Relaxed structures from a DFT study of these cases:
- tricarbonyl(trimethylenemethane)ruthenium adsorbed on a full inhibitor layer of CF3COOH (bound by CF3COOH → C2O2F3* + ½ H2; 6.1 per nm²) on bare Cu(111)
- the reaction Ru(tmm)(CO)3 → Ru(tmm)(CO)2* + CO* (Ru(tmm)(CO)3 = tricarbonyl(trimethylenemethane)ruthenium) at a full inhibitor layer of CF3COOH (bound by CF3COOH → C2O2F3* + ½ H2; 6.1 per nm²) on bare Cu(111)
- the reaction [C2F3O2]* + Ru(tmm)(CO)3 → [C2F3O2]Ru(tmm)(CO)2* + CO (Ru(tmm)(CO)3 = tricarbonyl(trimethylenemethane)ruthenium) at a full inhibitor layer of CF3COOH (bound by CF3COOH → C2O2F3* + ½ H2; 6.1 per nm²) on bare Cu(111)
- the reaction Ru(tmm)(CO)3 → Ru(CO)3* + tmm* (Ru(tmm)(CO)3 = tricarbonyl(trimethylenemethane)ruthenium) at a full inhibitor layer of CF3COOH (bound by CF3COOH → C2O2F3* + ½ H2; 6.1 per nm²) on bare Cu(111)
- tricarbonyl(trimethylenemethane)ruthenium adsorbed on a full inhibitor layer of CF3COOH (bound by CF3COOH → C2O2F3* + ½ H2; 6.1 per nm²), less one molecule per cell, on bare Cu(111)
- the reaction Ru(tmm)(CO)3 → Ru(tmm)(CO)2* + CO* (Ru(tmm)(CO)3 = tricarbonyl(trimethylenemethane)ruthenium) at a full inhibitor layer of CF3COOH (bound by CF3COOH → C2O2F3* + ½ H2; 6.1 per nm²), less one molecule per cell, on bare Cu(111)
- the reaction [C2F3O2]* + Ru(tmm)(CO)3 → [C2F3O2]Ru(tmm)(CO)2* + CO (Ru(tmm)(CO)3 = tricarbonyl(trimethylenemethane)ruthenium) at a full inhibitor layer of CF3COOH (bound by CF3COOH → C2O2F3* + ½ H2; 6.1 per nm²), less one molecule per cell, on bare Cu(111)

They can include metastable forms and reference structures, such as a clean host or a free molecule. Learned potentials proposed many of the starting structures, and made any amorphous part.

A slab (C25Cu108F27H6O21Ru, net moment 0.6 μB), relaxed in r2SCAN+rVV10 with the first 54 atoms held:
188
Lattice="13.0813 0 0 -6.5407 11.3288 0 0 0 30" pbc="T T F"
Cu 2.907 0 6
Cu 7.267 0 6
Cu 11.628 0 6
Cu 0.727 1.259 6
Cu 5.087 1.259 6
Cu 9.448 1.259 6
Cu -1.454 2.518 6
Cu 2.907 2.518 6
Cu 7.267 2.518 6
Cu 0.727 3.776 6
Cu 5.087 3.776 6
Cu 9.448 3.776 6
Cu -1.454 5.035 6
Cu 2.907 5.035 6
Cu 7.267 5.035 6
Cu -3.634 6.294 6
Cu 0.727 6.294 6
Cu 5.087 6.294 6
Cu -1.454 7.553 6
Cu 2.907 7.553 6
Cu 7.267 7.553 6
Cu -3.634 8.811 6
Cu 0.727 8.811 6
Cu 5.087 8.811 6
Cu -5.814 10.07 6
Cu -1.453 10.07 6
Cu 2.907 10.07 6
Cu 1.454 0 8.056
Cu 5.814 0 8.056
Cu 10.174 0 8.056
Cu -0.727 1.259 8.056
Cu 3.634 1.259 8.056
Cu 7.994 1.259 8.056
Cu 1.454 2.518 8.056
Cu 5.814 2.518 8.056
Cu 10.174 2.518 8.056
Cu -0.727 3.776 8.056
Cu 3.634 3.776 8.056
Cu 7.994 3.776 8.056
Cu -2.907 5.035 8.056
Cu 1.454 5.035 8.056
Cu 5.814 5.035 8.056
Cu -0.727 6.294 8.056
Cu 3.634 6.294 8.056
Cu 7.994 6.294 8.056
Cu -2.907 7.553 8.056
Cu 1.454 7.553 8.056
Cu 5.814 7.553 8.056
Cu -5.087 8.811 8.056
Cu -0.727 8.811 8.056
Cu 3.634 8.811 8.056
Cu -2.907 10.07 8.056
Cu 1.454 10.07 8.056
Cu 5.814 10.07 8.056
Cu 4.345 0.01 10.079
Cu 8.707 0.002 10.087
Cu 10.905 1.241 10.142
Cu 2.15 1.258 10.11
Cu 6.519 1.252 10.139
Cu -0.014 2.509 10.138
Cu 8.699 2.484 10.111
Cu 2.16 3.741 10.133
Cu 10.891 3.748 10.07
Cu 6.521 3.759 10.145
Cu 0.014 5.024 10.121
Cu 4.372 5.013 10.135
Cu 8.7 5.036 10.11
Cu -2.208 6.275 10.077
Cu 2.149 6.272 10.105
Cu -0.013 7.521 10.096
Cu 4.365 7.51 10.084
Cu -2.202 8.792 10.057
Cu 2.176 8.792 10.058
Cu 6.559 8.795 10.125
Cu -4.372 10.037 10.107
Cu -0.002 10.057 10.053
Cu 4.374 10.065 10.07
Cu 6.526 11.308 10.138
Cu 4.354 2.495 10.162
Cu 6.535 6.273 10.156
Cu 8.701 7.531 10.153
Cu -1.475 5.038 12.04
Cu -1.457 10.033 12.007
Cu 2.907 10.005 12.027
Cu 0.671 1.251 12.143
Cu 11.574 2.53 12.146
Cu 9.439 3.753 12.053
Cu 2.864 5.055 12.075
Cu -1.45 7.554 12.072
Cu 2.89 7.556 12.066
Cu -3.584 8.811 12.147
Cu 0.727 8.794 12.069
Cu 5.072 8.785 12.054
Cu -3.644 11.311 12.06
Cu 0.741 11.255 12.099
Cu 5.068 1.173 12.223
Cu 9.431 1.211 12.154
Cu 2.858 2.49 12.179
Cu 7.249 2.468 12.168
Cu 0.695 3.816 12.211
Cu 5.036 3.755 12.204
Cu 7.281 5.003 12.166
Cu -3.596 6.257 12.181
Cu 5.058 6.295 12.203
Cu 7.273 7.546 12.205
Cu -5.789 10.041 12.188
Cu 5.057 11.249 12.194
Cu 0.686 6.338 12.263
O -2.982 8.655 14.035
O 0.543 10.781 13.989
O 5.11 0.522 14.148
O 9.466 0.941 14.086
O 0.533 1.158 14.09
O 2.942 2.471 14.139
O 7.349 2.556 14.124
O -1.679 2.991 14.052
O 7.533 4.796 14.089
O -3.261 6.423 14.127
O -5.399 10.326 14.107
O 4.839 3.672 14.169
O 0.344 3.973 14.168
O 5.154 6.547 14.157
O 0.144 6.843 14.192
O 7.129 7.62 14.181
O 4.701 10.895 14.152
F 2.646 5.516 14.439
F 2.78 7.711 14.484
C 0.878 0.095 14.649
C -3.16 7.56 14.632
C -0.487 11.163 14.598
C 10.277 0.192 14.661
C 3.886 3.064 14.703
C -0.719 3.535 14.653
C 7.48 3.679 14.653
C 6.096 7.158 14.712
C 2.303 6.623 15.148
C 0.783 6.752 15.286
F 0.015 9.452 16.132
C -0.569 10.656 16.056
C 1.076 0.161 16.178
C 7.688 3.711 16.181
C -0.964 3.77 16.158
C 5.857 7.492 16.207
C -3.23 7.66 16.173
F 4.995 8.534 16.228
C 3.458 11.275 16.164
C 3.868 3.047 16.251
F -1.709 4.88 16.275
F 2.912 6.544 16.304
F 2.763 10.124 16.274
F 2.388 0.232 16.426
F 9.001 3.636 16.425
O 0.342 6.778 16.432
F -3.852 8.771 16.545
F -1.822 10.543 16.466
F 9.27 0.92 16.692
F 0.496 1.242 16.698
F 4.434 1.928 16.707
F 11.453 2.76 16.712
F 2.619 3.112 16.71
F 4.543 4.085 16.745
F 7.232 4.842 16.712
F 9.243 6.604 16.701
F -1.988 7.708 16.665
F 7.086 2.69 16.782
F 0.171 3.954 16.828
F 6.954 7.846 16.844
F -5.952 10.416 16.786
F 6.624 0.149 16.88
F 5.299 6.493 16.88
F 4.58 11.155 16.866
H 3.182 8.051 18.03
H 2.994 5.515 18.375
Ru 0.553 7.008 18.61
C 2.492 8.153 18.855
C -0.49 8.563 18.912
C -0.812 5.728 18.989
C 2.355 5.737 19.219
H 2.353 9.158 19.234
O -1.054 9.505 19.235
O -1.584 4.975 19.373
O 8.014 0.376 19.579
C 7.335 1.267 19.699
C 2.289 7.059 19.742
H 2.071 4.906 19.851
C 1.19 7.232 20.659
H 1.015 8.22 21.07
H 0.913 6.405 21.301

A slab (C24Cu108F27H6O20Ru), relaxed in r2SCAN+rVV10 with the first 54 atoms held:
186
Lattice="13.0813 0 0 -6.5407 11.3288 0 0 0 30" pbc="T T F"
Cu 2.907 0 6
Cu 7.267 0 6
Cu 11.628 0 6
Cu 0.727 1.259 6
Cu 5.087 1.259 6
Cu 9.448 1.259 6
Cu -1.454 2.518 6
Cu 2.907 2.518 6
Cu 7.267 2.518 6
Cu 0.727 3.776 6
Cu 5.087 3.776 6
Cu 9.448 3.776 6
Cu -1.454 5.035 6
Cu 2.907 5.035 6
Cu 7.267 5.035 6
Cu -3.634 6.294 6
Cu 0.727 6.294 6
Cu 5.087 6.294 6
Cu -1.454 7.553 6
Cu 2.907 7.553 6
Cu 7.267 7.553 6
Cu -3.634 8.811 6
Cu 0.727 8.811 6
Cu 5.087 8.811 6
Cu -5.814 10.07 6
Cu -1.453 10.07 6
Cu 2.907 10.07 6
Cu 1.454 0 8.056
Cu 5.814 0 8.056
Cu 10.174 0 8.056
Cu -0.727 1.259 8.056
Cu 3.634 1.259 8.056
Cu 7.994 1.259 8.056
Cu 1.454 2.518 8.056
Cu 5.814 2.518 8.056
Cu 10.174 2.518 8.056
Cu -0.727 3.776 8.056
Cu 3.634 3.776 8.056
Cu 7.994 3.776 8.056
Cu -2.907 5.035 8.056
Cu 1.454 5.035 8.056
Cu 5.814 5.035 8.056
Cu -0.727 6.294 8.056
Cu 3.634 6.294 8.056
Cu 7.994 6.294 8.056
Cu -2.907 7.553 8.056
Cu 1.454 7.553 8.056
Cu 5.814 7.553 8.056
Cu -5.087 8.811 8.056
Cu -0.727 8.811 8.056
Cu 3.634 8.811 8.056
Cu -2.907 10.07 8.056
Cu 1.454 10.07 8.056
Cu 5.814 10.07 8.056
Cu 4.345 0.009 10.08
Cu 8.707 0.003 10.087
Cu 10.904 1.241 10.14
Cu 2.15 1.258 10.11
Cu 6.52 1.251 10.139
Cu -0.013 2.509 10.136
Cu 8.699 2.484 10.112
Cu 2.161 3.741 10.133
Cu 10.89 3.749 10.069
Cu 6.52 3.759 10.145
Cu 0.014 5.024 10.122
Cu 4.372 5.014 10.135
Cu 8.7 5.036 10.11
Cu -2.206 6.275 10.079
Cu 2.149 6.271 10.107
Cu -0.014 7.521 10.097
Cu 4.365 7.51 10.084
Cu -2.2 8.792 10.058
Cu 2.175 8.792 10.059
Cu 6.559 8.795 10.124
Cu -4.371 10.037 10.106
Cu -0.002 10.057 10.055
Cu 4.374 10.064 10.069
Cu 6.526 11.308 10.137
Cu 4.354 2.494 10.161
Cu 6.535 6.272 10.155
Cu 8.701 7.531 10.151
Cu -1.475 5.037 12.043
Cu -1.457 10.034 12.01
Cu 2.908 10.006 12.027
Cu 0.669 1.25 12.144
Cu 11.575 2.53 12.141
Cu 9.437 3.753 12.054
Cu 2.866 5.054 12.079
Cu -1.45 7.553 12.078
Cu 2.89 7.555 12.067
Cu -3.584 8.811 12.143
Cu 0.726 8.794 12.071
Cu 5.073 8.784 12.054
Cu -3.645 11.311 12.062
Cu 0.743 11.254 12.101
Cu 5.069 1.172 12.225
Cu 9.432 1.213 12.155
Cu 2.858 2.488 12.176
Cu 7.248 2.468 12.168
Cu 0.699 3.815 12.208
Cu 5.035 3.755 12.202
Cu 7.28 5.002 12.165
Cu -3.597 6.256 12.178
Cu 5.06 6.295 12.202
Cu 7.274 7.545 12.204
Cu -5.789 10.041 12.187
Cu 5.057 11.249 12.19
Cu 0.688 6.335 12.264
O -1.681 3.021 14.035
O -2.973 8.65 14.025
O 0.555 10.788 13.992
O 5.114 0.514 14.146
O 9.479 0.956 14.089
O 0.515 1.153 14.091
O 2.941 2.464 14.133
O 7.345 2.556 14.123
O 7.53 4.795 14.087
O -3.261 6.42 14.12
O -5.394 10.329 14.102
O 4.682 10.869 14.137
O 4.831 3.675 14.163
O 0.358 3.968 14.163
O 5.154 6.56 14.152
O 0.142 6.842 14.176
O 7.134 7.621 14.179
F 2.768 7.738 14.44
F 2.659 5.541 14.462
C 0.874 0.094 14.648
C -0.713 3.545 14.644
C -3.156 7.557 14.625
C -0.478 11.165 14.601
C 10.274 0.185 14.656
C 3.882 3.061 14.699
C 7.478 3.679 14.653
C 6.1 7.164 14.71
C 2.302 6.663 15.141
C 0.781 6.765 15.278
C -0.961 3.771 16.15
F 0.029 9.459 16.136
C -0.558 10.661 16.063
C 1.081 0.158 16.177
C 3.865 3.044 16.246
C 7.691 3.711 16.18
C 5.863 7.489 16.208
C -3.223 7.662 16.165
F 5.01 8.536 16.234
C 3.464 11.266 16.16
F -1.71 4.878 16.268
F 2.915 6.633 16.294
F 2.782 10.109 16.275
F 2.395 0.229 16.413
F 9.005 3.632 16.417
O 0.338 6.78 16.419
F -3.851 8.771 16.532
F -1.812 10.544 16.466
F 9.273 0.905 16.691
F 0.504 1.237 16.701
F 4.44 1.928 16.698
F 11.456 2.755 16.693
F 2.616 3.099 16.705
F 4.535 4.086 16.738
F 7.241 4.846 16.71
F 9.256 6.605 16.698
F -1.982 7.719 16.651
F 7.087 2.694 16.784
F 0.171 3.952 16.822
F 6.963 7.831 16.846
F -5.942 10.411 16.784
F 6.63 0.156 16.884
F 5.299 6.487 16.871
F 4.594 11.157 16.852
H 3.194 7.953 18.151
H 2.929 5.407 18.306
Ru 0.521 6.951 18.634
C -0.49 8.528 18.905
C -0.881 5.716 18.988
C 2.501 8.012 18.978
C 2.273 5.582 19.148
O -1.035 9.484 19.224
O -1.681 4.984 19.359
H 2.383 8.988 19.433
H 1.968 4.712 19.715
C 2.247 6.859 19.775
C 1.143 7.018 20.689
H 1.003 7.981 21.166
H 0.827 6.161 21.271

A slab (C24Cu108F27H6O20Ru, net moment 0.6 μB), relaxed in r2SCAN+rVV10 with the first 54 atoms held:
186
Lattice="13.0813 0 0 -6.5407 11.3288 0 0 0 30" pbc="T T F"
Cu 2.907 0 6
Cu 7.267 0 6
Cu 11.628 0 6
Cu 0.727 1.259 6
Cu 5.087 1.259 6
Cu 9.448 1.259 6
Cu -1.454 2.518 6
Cu 2.907 2.518 6
Cu 7.267 2.518 6
Cu 0.727 3.776 6
Cu 5.087 3.776 6
Cu 9.448 3.776 6
Cu -1.454 5.035 6
Cu 2.907 5.035 6
Cu 7.267 5.035 6
Cu -3.634 6.294 6
Cu 0.727 6.294 6
Cu 5.087 6.294 6
Cu -1.454 7.553 6
Cu 2.907 7.553 6
Cu 7.267 7.553 6
Cu -3.634 8.811 6
Cu 0.727 8.811 6
Cu 5.087 8.811 6
Cu -5.814 10.07 6
Cu -1.453 10.07 6
Cu 2.907 10.07 6
Cu 1.454 0 8.056
Cu 5.814 0 8.056
Cu 10.174 0 8.056
Cu -0.727 1.259 8.056
Cu 3.634 1.259 8.056
Cu 7.994 1.259 8.056
Cu 1.454 2.518 8.056
Cu 5.814 2.518 8.056
Cu 10.174 2.518 8.056
Cu -0.727 3.776 8.056
Cu 3.634 3.776 8.056
Cu 7.994 3.776 8.056
Cu -2.907 5.035 8.056
Cu 1.454 5.035 8.056
Cu 5.814 5.035 8.056
Cu -0.727 6.294 8.056
Cu 3.634 6.294 8.056
Cu 7.994 6.294 8.056
Cu -2.907 7.553 8.056
Cu 1.454 7.553 8.056
Cu 5.814 7.553 8.056
Cu -5.087 8.811 8.056
Cu -0.727 8.811 8.056
Cu 3.634 8.811 8.056
Cu -2.907 10.07 8.056
Cu 1.454 10.07 8.056
Cu 5.814 10.07 8.056
Cu 4.345 0.01 10.08
Cu 8.707 0.002 10.088
Cu 10.904 1.241 10.14
Cu 2.15 1.258 10.11
Cu 6.519 1.251 10.14
Cu -0.013 2.509 10.137
Cu 8.698 2.484 10.111
Cu 2.161 3.741 10.133
Cu 10.89 3.749 10.069
Cu 6.52 3.759 10.145
Cu 0.014 5.024 10.121
Cu 4.372 5.013 10.135
Cu 8.7 5.036 10.11
Cu -2.208 6.275 10.077
Cu 2.149 6.272 10.106
Cu -0.013 7.521 10.096
Cu 4.365 7.51 10.084
Cu -2.201 8.792 10.057
Cu 2.176 8.792 10.058
Cu 6.559 8.795 10.125
Cu -4.372 10.037 10.107
Cu -0.002 10.058 10.054
Cu 4.374 10.064 10.069
Cu 6.526 11.308 10.137
Cu 4.354 2.494 10.162
Cu 6.535 6.273 10.156
Cu 8.701 7.532 10.152
Cu -1.476 5.038 12.04
Cu -1.457 10.033 12.009
Cu 2.907 10.005 12.027
Cu 0.67 1.251 12.144
Cu 11.574 2.531 12.143
Cu 9.438 3.753 12.053
Cu 2.864 5.054 12.075
Cu -1.45 7.553 12.072
Cu 2.89 7.555 12.066
Cu -3.584 8.811 12.145
Cu 0.727 8.794 12.068
Cu 5.072 8.785 12.053
Cu -3.644 11.311 12.061
Cu 0.741 11.254 12.104
Cu 5.068 1.171 12.227
Cu 9.431 1.213 12.153
Cu 2.858 2.489 12.179
Cu 7.249 2.468 12.169
Cu 0.697 3.816 12.21
Cu 5.035 3.755 12.204
Cu 7.28 5.003 12.165
Cu -3.597 6.257 12.18
Cu 5.058 6.295 12.203
Cu 7.272 7.546 12.205
Cu -5.789 10.042 12.187
Cu 5.057 11.249 12.19
Cu 0.687 6.337 12.264
O -1.68 3.005 14.044
O -2.988 8.657 14.033
O 0.552 10.788 13.998
O 9.474 0.954 14.087
O 0.525 1.157 14.091
O 2.941 2.468 14.138
O 7.346 2.557 14.125
O 7.53 4.797 14.089
O -3.264 6.424 14.125
O -5.403 10.326 14.107
O 4.691 10.885 14.143
O 5.115 0.52 14.154
O 4.835 3.674 14.169
O 0.35 3.971 14.167
O 5.152 6.552 14.157
O 0.143 6.842 14.192
O 7.129 7.621 14.181
F 2.65 5.524 14.452
F 2.774 7.719 14.476
C 0.874 0.095 14.649
C -0.717 3.54 14.649
C -3.165 7.561 14.63
C -0.479 11.167 14.607
C 10.277 0.194 14.657
C 3.883 3.064 14.703
C 7.477 3.68 14.654
C 6.096 7.16 14.712
C 2.301 6.635 15.15
C 0.781 6.753 15.288
F 0.024 9.457 16.142
C -0.56 10.662 16.067
C 1.078 0.161 16.178
C 3.865 3.048 16.25
C 7.688 3.712 16.181
C -0.965 3.768 16.155
C 5.858 7.492 16.208
C -3.229 7.662 16.17
F 5 8.536 16.232
C 3.461 11.274 16.159
F -1.711 4.877 16.276
F 2.911 6.573 16.307
F 2.772 10.119 16.269
F 2.392 0.231 16.418
F 9.001 3.635 16.422
O 0.338 6.771 16.432
F -3.851 8.772 16.545
F -1.815 10.546 16.473
F 9.271 0.913 16.692
F 0.501 1.241 16.701
F 4.433 1.931 16.707
F 11.453 2.754 16.702
F 2.616 3.112 16.709
F 4.538 4.089 16.744
F 7.235 4.846 16.711
F 9.249 6.606 16.703
F -1.985 7.713 16.655
F 7.084 2.695 16.785
F 0.17 3.949 16.827
F 6.957 7.842 16.844
F -5.946 10.415 16.788
F 6.629 0.153 16.893
F 5.299 6.492 16.88
F 4.587 11.156 16.857
H 3.154 8.077 18.047
H 3 5.533 18.369
Ru 0.538 6.99 18.613
C 2.459 8.16 18.871
C -0.534 8.526 18.916
C -0.812 5.694 18.986
C 2.358 5.739 19.214
O -1.116 9.455 19.239
H 2.305 9.159 19.259
O -1.577 4.933 19.368
C 2.271 7.055 19.749
H 2.084 4.899 19.839
C 1.169 7.205 20.665
H 0.979 8.184 21.087
H 0.902 6.367 21.297

A slab (C23Cu108F24H6O19Ru), relaxed in r2SCAN+rVV10 with the first 54 atoms held:
181
Lattice="13.0813 0 0 -6.5407 11.3288 0 0 0 30" pbc="T T F"
Cu 2.907 0 6
Cu 7.267 0 6
Cu 11.628 0 6
Cu 0.727 1.259 6
Cu 5.087 1.259 6
Cu 9.448 1.259 6
Cu -1.454 2.518 6
Cu 2.907 2.518 6
Cu 7.267 2.518 6
Cu 0.727 3.776 6
Cu 5.087 3.776 6
Cu 9.448 3.776 6
Cu -1.454 5.035 6
Cu 2.907 5.035 6
Cu 7.267 5.035 6
Cu -3.634 6.294 6
Cu 0.727 6.294 6
Cu 5.087 6.294 6
Cu -1.454 7.553 6
Cu 2.907 7.553 6
Cu 7.267 7.553 6
Cu -3.634 8.811 6
Cu 0.727 8.811 6
Cu 5.087 8.811 6
Cu -5.814 10.07 6
Cu -1.453 10.07 6
Cu 2.907 10.07 6
Cu 1.454 0 8.056
Cu 5.814 0 8.056
Cu 10.174 0 8.056
Cu -0.727 1.259 8.056
Cu 3.634 1.259 8.056
Cu 7.994 1.259 8.056
Cu 1.454 2.518 8.056
Cu 5.814 2.518 8.056
Cu 10.174 2.518 8.056
Cu -0.727 3.776 8.056
Cu 3.634 3.776 8.056
Cu 7.994 3.776 8.056
Cu -2.907 5.035 8.056
Cu 1.454 5.035 8.056
Cu 5.814 5.035 8.056
Cu -0.727 6.294 8.056
Cu 3.634 6.294 8.056
Cu 7.994 6.294 8.056
Cu -2.907 7.553 8.056
Cu 1.454 7.553 8.056
Cu 5.814 7.553 8.056
Cu -5.087 8.811 8.056
Cu -0.727 8.811 8.056
Cu 3.634 8.811 8.056
Cu -2.907 10.07 8.056
Cu 1.454 10.07 8.056
Cu 5.814 10.07 8.056
Cu 10.891 1.229 10.085
Cu 2.153 1.263 10.128
Cu 6.535 1.253 10.135
Cu 0.01 2.494 10.114
Cu 4.343 2.482 10.106
Cu 8.696 2.49 10.116
Cu 6.543 3.764 10.102
Cu 10.896 3.763 10.069
Cu -0.005 5.016 10.141
Cu 4.337 5.03 10.098
Cu 8.696 5.028 10.087
Cu -2.168 6.255 10.097
Cu 6.524 6.265 10.099
Cu 0.007 7.534 10.105
Cu 4.32 7.528 10.086
Cu 8.72 7.535 10.068
Cu -2.168 8.82 10.094
Cu 2.158 8.802 10.149
Cu 6.533 8.799 10.087
Cu 4.356 10.032 10.094
Cu -4.386 10.051 10.078
Cu -0.001 10.063 10.131
Cu -2.188 11.316 10.078
Cu 2.176 11.319 10.125
Cu 6.527 11.308 10.131
Cu 2.166 3.764 10.15
Cu 2.164 6.271 10.163
Cu 11.602 2.499 12.041
Cu 5.08 3.753 12.048
Cu 9.424 3.8 12.049
Cu -3.683 11.277 12.044
Cu 7.326 0 12.147
Cu 5.056 1.217 12.137
Cu -3.638 6.305 12.102
Cu 5.093 6.258 12.107
Cu -1.506 7.544 12.079
Cu 7.332 7.522 12.069
Cu 5.118 8.741 12.076
Cu -3.631 8.774 12.099
Cu 2.922 10.05 12.142
Cu 5.064 11.274 12.121
Cu 0.673 1.201 12.213
Cu 9.454 1.337 12.152
Cu 2.905 2.452 12.183
Cu 7.219 2.534 12.199
Cu 0.701 3.734 12.171
Cu -1.528 5.019 12.176
Cu 2.921 5.008 12.19
Cu 7.272 5.051 12.179
Cu 0.676 6.272 12.176
Cu 2.861 7.559 12.173
Cu 0.664 8.812 12.179
Cu 7.277 9.99 12.163
Cu -1.523 10.051 12.154
O 5.291 7.512 13.791
O 4.068 10.655 13.894
O -1.509 11.326 13.86
O 7.256 0.009 14.142
O 9.753 1.386 14.145
O 3.17 2.563 14.132
O 0.457 3.666 14.118
O -1.64 4.487 14.081
O 3.285 4.814 14.123
O 7.405 5.001 14.149
O 0.565 6.421 14.132
O 0.344 8.655 14.132
O -5.686 10.005 14.128
O 0.531 0.904 14.173
O 7.048 2.78 14.168
O 3.094 7.718 14.177
C 10.155 0.3 14.584
C -0.616 4.021 14.644
C 4.266 7.592 14.551
C -0.444 11.317 14.569
C 3.269 3.685 14.675
C 7.334 3.878 14.7
C 0.445 7.534 14.683
C -5.735 11.125 14.69
O -3.818 7.247 15.807
C 10.139 0.043 16.105
C 4.597 7.533 16.054
F -3.916 11.16 16.117
C -0.7 11.279 16.09
C 3.505 3.695 16.203
C -0.75 3.789 16.164
C 7.769 3.84 16.185
F 9.114 3.871 16.194
C 0.321 7.519 16.221
C -5.259 11.149 16.16
F 5.299 6.426 16.302
F 2.983 10.213 16.35
F 5.117 1.011 16.444
F -1.418 2.64 16.354
F 4.841 3.693 16.398
F 5.35 8.59 16.366
F -1.391 10.174 16.391
F -0.988 7.522 16.521
F 4.863 11.276 16.544
F -1.442 4.772 16.742
F 0.867 6.426 16.744
F 0.866 0.896 16.813
F 9.529 1.008 16.77
F 2.994 2.63 16.797
F 7.371 2.733 16.798
F 0.431 3.688 16.76
F 3.008 4.789 16.767
F 3.507 7.536 16.805
F 0.886 8.585 16.773
F -5.644 10.063 16.827
F 0.43 11.282 16.782
F 7.326 4.893 16.863
C -3.853 7.332 16.951
H 9.768 4.708 18.622
H -1.386 6.229 18.696
Ru -3.956 7.477 18.858
C 7.219 7.581 18.938
C -3.592 9.353 18.94
O 6.081 7.611 19.048
O -3.343 10.467 19.023
C 9.295 5.304 19.393
C -1.898 6.801 19.457
H 8.397 4.892 19.835
H -1.317 7.571 19.95
C -2.975 6.189 20.169
C -3.693 7.06 21.045
H 8.491 6.693 21.527
H -3.15 7.832 21.574
